Relaxed structures: Fm-3m Al(111) on Pm-3m YAg(111)

13 cells of Al(111) on 4 of YAg(111), with [4-1-3] along [10-1]; the film is strained by +0.7% and +0.7% in the plane and −0.4% along its normal. The learned potential PET-MAD placed the film on the substrate, for up to three pairs of terminations. DFT then relaxed up to 6 Å on each side of the interface, with the rest of the substrate held and the rest of the film rigid, and the same atoms of each slab alone.

The interface (Ag24Al78Y24), relaxed in r2SCAN+rVV10:
126
Lattice="10.2106 0 0 -5.1053 8.8427 0 0 0 38.4" pbc="T T F"
Y 5.094 0.003 6.897
Y 10.199 0.003 6.897
Y 2.541 4.424 6.897
Y 7.646 4.424 6.897
Ag -0.011 2.949 7.926
Ag 5.095 2.949 7.926
Ag -2.563 7.371 7.926
Ag 2.542 7.371 7.926
Y 2.546 1.473 8.88
Y 7.652 1.473 8.88
Y -0.006 5.894 8.88
Y 5.099 5.894 8.88
Ag 5.099 0.002 9.867
Ag 10.204 0.002 9.867
Ag 2.546 4.423 9.867
Ag 7.652 4.423 9.867
Y 0.001 2.947 10.961
Y 5.106 2.947 10.961
Y -2.552 7.369 10.961
Y 2.553 7.369 10.961
Ag 2.553 1.474 12.019
Ag 7.658 1.474 12.019
Ag 0 5.895 12.019
Ag 5.105 5.895 12.019
Y 0 0 13.061
Y 5.105 0 13.061
Y -2.553 4.421 13.061
Y 2.553 4.421 13.061
Ag 2.546 7.376 14.023
Ag -0.04 2.942 14.125
Ag 5.098 2.994 14.128
Ag -2.525 7.352 14.131
Y 2.549 1.484 15.025
Y 5.098 5.915 15.049
Y 7.638 1.481 15.052
Y 0.01 5.894 15.052
Ag -0.045 0.315 16.188
Ag 2.811 4.319 16.173
Ag -0.272 8.667 16.203
Ag -2.559 4.441 16.277
Y 2.525 7.378 17.229
Y 5.285 2.62 17.392
Y 0.192 3.288 17.389
Y -2.97 7.394 17.388
Ag 2.559 1.478 17.946
Ag 8.168 1.42 18.016
Ag 4.795 5.501 18.02
Ag -0.231 6.363 18.021
Al -2.566 4.462 19.059
Al 1.324 0.373 20.026
Al 4.132 0.989 20.021
Al 2.192 3.098 20.016
Al 2.939 5.796 20.018
Al 0.98 7.825 20.022
Al 3.722 8.508 20.011
Al 6.761 1.753 20.141
Al 0.221 4.99 20.14
Al 5.778 6.556 20.149
Al -0.695 2.409 20.184
Al 4.97 3.838 20.182
Al -1.742 7.063 20.185
Al 2.554 1.489 22.327
Al 7.271 0.123 22.36
Al -0.191 0.796 22.364
Al 5.27 2.173 22.417
Al 8.013 2.872 22.372
Al 0.596 3.506 22.412
Al 3.326 4.215 22.357
Al 6.126 4.904 22.375
Al -1.375 5.536 22.39
Al 1.374 6.264 22.357
Al 4.117 6.928 22.364
Al -3.32 7.635 22.414
Al -0.576 8.299 22.368
Al 5.703 0.591 24.659
Al 8.452 1.271 24.659
Al 0.99 1.951 24.659
Al 3.739 2.632 24.659
Al 6.488 3.312 24.659
Al -0.973 3.992 24.659
Al 1.776 4.672 24.659
Al 4.525 5.352 24.659
Al -2.937 6.033 24.659
Al -0.188 6.713 24.659
Al 2.561 7.393 24.659
Al 5.31 8.073 24.659
Al -2.152 8.754 24.659
Al 1.383 0.364 26.948
Al 4.132 1.044 26.948
Al 6.881 1.725 26.948
Al -0.581 2.405 26.948
Al 2.168 3.085 26.948
Al 4.917 3.765 26.948
Al -2.544 4.446 26.948
Al 0.205 5.126 26.948
Al 2.954 5.806 26.948
Al 5.703 6.486 26.948
Al -1.759 7.166 26.948
Al 0.99 7.846 26.948
Al 3.739 8.527 26.948
Al 7.279 0.138 29.232
Al -0.182 0.818 29.232
Al 2.567 1.499 29.232
Al 5.316 2.179 29.232
Al 8.065 2.859 29.232
Al 0.603 3.539 29.232
Al 3.352 4.219 29.232
Al 6.101 4.9 29.232
Al -1.36 5.58 29.232
Al 1.389 6.26 29.232
Al 4.138 6.94 29.232
Al -3.324 7.62 29.232
Al -0.575 8.301 29.232
Al 5.713 0.587 31.542
Al 8.462 1.267 31.542
Al 1 1.947 31.542
Al 3.749 2.627 31.542
Al 6.498 3.308 31.542
Al -0.964 3.988 31.542
Al 1.785 4.668 31.542
Al 4.534 5.348 31.542
Al -2.927 6.028 31.542
Al -0.178 6.709 31.542
Al 2.571 7.389 31.542
Al 5.32 8.069 31.542
Al -2.142 8.749 31.542

The strained slab of Fm-3m Al(111) alone (Al78), relaxed in r2SCAN+rVV10:
78
Lattice="10.2106 0 0 -5.1053 8.8427 0 0 0 25.6" pbc="T T F"
Al 1.376 0.358 7.061
Al 4.125 1.038 7.061
Al 6.874 1.718 7.061
Al -0.587 2.398 7.061
Al 2.162 3.078 7.061
Al 4.911 3.759 7.061
Al -2.551 4.439 7.061
Al 0.198 5.119 7.061
Al 2.947 5.799 7.061
Al 5.696 6.48 7.061
Al -1.766 7.16 7.061
Al 0.983 7.84 7.061
Al 3.732 8.52 7.061
Al 7.273 0.143 9.385
Al -0.188 0.823 9.385
Al 2.561 1.503 9.385
Al 5.31 2.183 9.385
Al 8.059 2.863 9.385
Al 0.597 3.544 9.385
Al 3.346 4.224 9.385
Al 6.095 4.904 9.385
Al -1.367 5.584 9.385
Al 1.382 6.264 9.385
Al 4.131 6.945 9.385
Al -3.33 7.625 9.385
Al -0.581 8.305 9.385
Al 5.695 0.595 11.656
Al 8.444 1.275 11.656
Al 0.982 1.956 11.656
Al 3.731 2.636 11.656
Al 6.48 3.316 11.656
Al -0.981 3.996 11.656
Al 1.768 4.676 11.656
Al 4.517 5.357 11.656
Al -2.945 6.037 11.656
Al -0.196 6.717 11.656
Al 2.553 7.397 11.656
Al 5.302 8.078 11.656
Al -2.159 8.758 11.656
Al 1.375 0.368 13.944
Al 4.124 1.049 13.944
Al 6.873 1.729 13.944
Al -0.589 2.409 13.944
Al 2.161 3.089 13.944
Al 4.91 3.769 13.944
Al -2.552 4.45 13.944
Al 0.197 5.13 13.944
Al 2.946 5.81 13.944
Al 5.695 6.49 13.944
Al -1.767 7.17 13.944
Al 0.982 7.851 13.944
Al 3.731 8.531 13.944
Al 7.271 0.142 16.229
Al -0.19 0.823 16.229
Al 2.559 1.503 16.229
Al 5.308 2.183 16.229
Al 8.057 2.863 16.229
Al 0.595 3.543 16.229
Al 3.344 4.224 16.229
Al 6.093 4.904 16.229
Al -1.368 5.584 16.229
Al 1.381 6.264 16.229
Al 4.13 6.944 16.229
Al -3.332 7.625 16.229
Al -0.583 8.305 16.229
Al 5.705 0.591 18.538
Al 8.454 1.271 18.538
Al 0.992 1.951 18.538
Al 3.741 2.631 18.538
Al 6.49 3.312 18.538
Al -0.971 3.992 18.538
Al 1.778 4.672 18.538
Al 4.526 5.352 18.538
Al -2.935 6.033 18.538
Al -0.186 6.713 18.538
Al 2.563 7.393 18.538
Al 5.312 8.073 18.538
Al -2.15 8.753 18.538

The interface (Ag24Al78Y24), relaxed in r2SCAN+rVV10:
126
Lattice="10.2106 0 0 -5.1053 8.8427 0 0 0 38.4" pbc="T T F"
Ag 0.001 2.954 6.786
Ag 5.106 2.954 6.786
Ag -2.552 7.375 6.786
Ag 2.553 7.375 6.786
Y 2.552 1.475 7.505
Y 7.657 1.475 7.505
Y -0.001 5.897 7.505
Y 5.105 5.897 7.505
Ag 5.102 0 8.546
Ag 10.207 0 8.546
Ag 2.549 4.421 8.546
Ag 7.655 4.421 8.546
Y -0.002 2.948 9.632
Y 5.103 2.948 9.632
Y -2.555 7.37 9.632
Y 2.55 7.37 9.632
Ag 2.548 1.476 10.572
Ag 7.654 1.476 10.572
Ag -0.004 5.897 10.572
Ag 5.101 5.897 10.572
Y 0 0 11.667
Y 5.105 0 11.667
Y -2.553 4.421 11.667
Y 2.553 4.421 11.667
Ag 0 2.948 12.709
Ag 5.105 2.948 12.709
Ag -2.553 7.369 12.709
Ag 2.553 7.369 12.709
Y 2.56 1.468 13.684
Y 7.683 1.408 13.833
Y 5.041 5.918 13.825
Y 0.054 5.961 13.829
Ag -2.553 4.44 14.572
Ag 0.055 0.027 14.708
Ag 5.083 0.052 14.717
Ag 2.546 4.372 14.699
Y 5.207 2.949 15.726
Y -0.029 3.086 15.726
Y -2.622 7.303 15.73
Y 2.552 7.385 16.049
Ag 2.541 1.505 16.608
Ag 7.355 1.398 17.277
Ag 0.204 5.726 17.31
Ag 5.166 6.223 17.296
Y -0.034 0.445 17.732
Y 2.897 4.269 17.737
Y -2.558 4.433 17.711
Y -0.356 8.665 17.739
Al 5.409 2.541 19.056
Al 0.233 3.458 19.08
Al -3.084 7.365 19.056
Al 2.551 1.521 19.578
Al 7.245 0.144 19.787
Al 1.391 6.262 19.8
Al 4.13 6.966 19.779
Al 8.059 2.758 20.171
Al 6.012 4.943 20.18
Al -1.3 5.639 20.159
Al -0.067 0.835 20.499
Al 3.299 4.086 20.501
Al -0.719 8.391 20.501
Al 6.847 1.649 22.342
Al 0.255 5.107 22.346
Al 5.646 6.509 22.389
Al 1.473 0.301 22.536
Al -0.62 2.438 22.539
Al 2.089 2.998 22.528
Al 4.971 3.734 22.535
Al -2.548 4.422 22.477
Al 2.93 5.808 22.498
Al -1.803 7.084 22.533
Al 1.014 7.812 22.462
Al 3.703 8.468 22.472
Al 4.12 1.117 22.554
Al 5.685 0.557 24.792
Al 8.434 1.237 24.792
Al 0.972 1.917 24.792
Al 3.721 2.598 24.792
Al 6.47 3.278 24.792
Al -0.991 3.958 24.792
Al 1.758 4.638 24.792
Al 4.507 5.318 24.792
Al -2.955 5.999 24.792
Al -0.206 6.679 24.792
Al 2.543 7.359 24.792
Al 5.292 8.039 24.792
Al -2.169 8.72 24.792
Al 7.256 0.103 27.081
Al -0.206 0.784 27.081
Al 2.543 1.464 27.081
Al 5.292 2.144 27.081
Al 8.041 2.824 27.081
Al 0.58 3.505 27.081
Al 3.329 4.185 27.081
Al 6.078 4.865 27.081
Al -1.384 5.545 27.081
Al 1.365 6.225 27.081
Al 4.114 6.906 27.081
Al -3.348 7.586 27.081
Al -0.599 8.266 27.081
Al 1.368 0.326 29.366
Al 4.117 1.006 29.366
Al 6.866 1.686 29.366
Al -0.595 2.366 29.366
Al 2.154 3.047 29.366
Al 4.903 3.727 29.366
Al 7.652 4.407 29.366
Al 0.19 5.087 29.366
Al 2.939 5.767 29.366
Al 5.688 6.448 29.366
Al -1.773 7.128 29.366
Al 0.976 7.808 29.366
Al 3.725 8.488 29.366
Al 5.686 0.546 31.675
Al 8.435 1.227 31.675
Al 0.973 1.907 31.675
Al 3.722 2.587 31.675
Al 6.472 3.267 31.675
Al -0.99 3.947 31.675
Al 1.759 4.628 31.675
Al 4.508 5.308 31.675
Al -2.954 5.988 31.675
Al -0.205 6.668 31.675
Al 2.544 7.348 31.675
Al 5.293 8.029 31.675
Al -2.168 8.709 31.675
